Relaxed structures: Cu(111) on Ta-ended Ta2N(0001) (ε-Fe2N structure)

The metal film is strained to fit the substrate, and the learned potential PET-MAD placed it. DFT then relaxed the substrate's upper half and the film's two nearest planes, with the rest of the film rigid.

The substrate's slab alone (18 N and 36 Ta atoms), relaxed in r2SCAN+rVV10:
54
Lattice="-7.9184 4.5717 0 -7.9184 -4.5717 0 0 0 27.7528" pbc="T T F"
N -5.279 -3.048 5.5
N -7.918 -1.524 5.5
N -2.639 -1.524 5.5
N -7.918 1.523 5.5
N -2.639 1.524 5.5
N -5.278 3.048 5.5
Ta -7.015 -3.008 6.427
Ta -9.654 -1.565 6.427
Ta -4.375 -1.565 6.427
Ta -12.363 0 6.427
Ta -7.084 0 6.427
Ta -1.805 0 6.427
Ta -9.655 1.564 6.427
Ta -4.376 1.564 6.427
Ta -7.015 3.007 6.427
N -10.558 0 7.675
N -5.279 0 7.675
N 0 0 7.675
Ta -8.798 -3.049 8.859
Ta -11.437 -1.523 8.859
Ta -6.158 -1.523 8.859
Ta -14.078 0 8.859
Ta -8.799 0 8.859
Ta -3.52 0 8.859
Ta -11.437 1.523 8.859
Ta -6.158 1.523 8.859
Ta -8.798 3.049 8.859
N -5.279 -3.048 10.122
N -7.919 -1.524 10.122
N -2.64 -1.524 10.122
N -7.918 1.524 10.122
N -2.639 1.524 10.122
N -5.279 3.047 10.122
Ta -7.045 -3.059 11.36
Ta -9.684 -1.514 11.36
Ta -4.405 -1.514 11.36
Ta -12.306 -0.001 11.358
Ta -7.027 -0.001 11.358
Ta -1.748 -0.001 11.358
Ta -9.684 1.513 11.36
Ta -4.405 1.513 11.36
Ta -7.045 3.058 11.36
N -10.559 0 12.604
N -5.28 0 12.604
N -0.001 0 12.604
Ta -8.843 -2.976 13.722
Ta -11.482 -1.596 13.722
Ta -6.203 -1.596 13.722
Ta -13.997 0 13.725
Ta -8.718 0 13.725
Ta -3.439 0 13.725
Ta -11.482 1.596 13.722
Ta -6.203 1.595 13.722
Ta -8.843 2.976 13.722

The strained film alone (52 Cu atoms), relaxed in r2SCAN+rVV10:
52
Lattice="-7.9184 4.5717 0 -7.9184 -4.5717 0 0 0 27.7528" pbc="T T F"
Cu -8.511 -3.316 16.012
Cu -10.947 -2.613 16.012
Cu -4.247 -2.261 16.012
Cu -6.684 -1.558 16.012
Cu -9.12 -0.855 16.012
Cu -2.42 -0.503 16.012
Cu -11.556 -0.151 16.012
Cu -4.856 0.2 16.012
Cu -13.993 0.552 16.012
Cu -7.293 0.904 16.012
Cu -9.729 1.607 16.012
Cu -5.465 2.662 16.012
Cu -7.902 3.365 16.012
Cu -5.669 -2.613 18.043
Cu -8.105 -1.91 18.043
Cu -10.542 -1.206 18.043
Cu -3.842 -0.855 18.043
Cu -12.978 -0.503 18.043
Cu -6.278 -0.151 18.043
Cu -15.415 0.2 18.043
Cu -8.714 0.552 18.043
Cu -2.014 0.904 18.043
Cu -11.151 1.255 18.043
Cu -4.451 1.607 18.043
Cu -6.887 2.31 18.043
Cu -9.324 3.014 18.043
Cu -7.091 -2.964 20.084
Cu -9.528 -2.261 20.084
Cu -11.964 -1.558 20.084
Cu -5.264 -1.206 20.084
Cu -7.7 -0.503 20.084
Cu -1 -0.151 20.084
Cu -10.137 0.201 20.084
Cu -3.436 0.552 20.084
Cu -12.573 0.904 20.084
Cu -5.873 1.256 20.084
Cu -8.309 1.959 20.084
Cu -10.746 2.662 20.084
Cu -6.482 3.717 20.084
Cu -8.512 -3.316 22.14
Cu -10.949 -2.613 22.14
Cu -4.249 -2.261 22.14
Cu -6.685 -1.558 22.14
Cu -9.121 -0.854 22.14
Cu -2.421 -0.503 22.14
Cu -11.558 -0.151 22.14
Cu -4.858 0.201 22.14
Cu -13.994 0.552 22.14
Cu -7.294 0.904 22.14
Cu -9.731 1.607 22.14
Cu -5.467 2.662 22.14
Cu -7.903 3.366 22.14
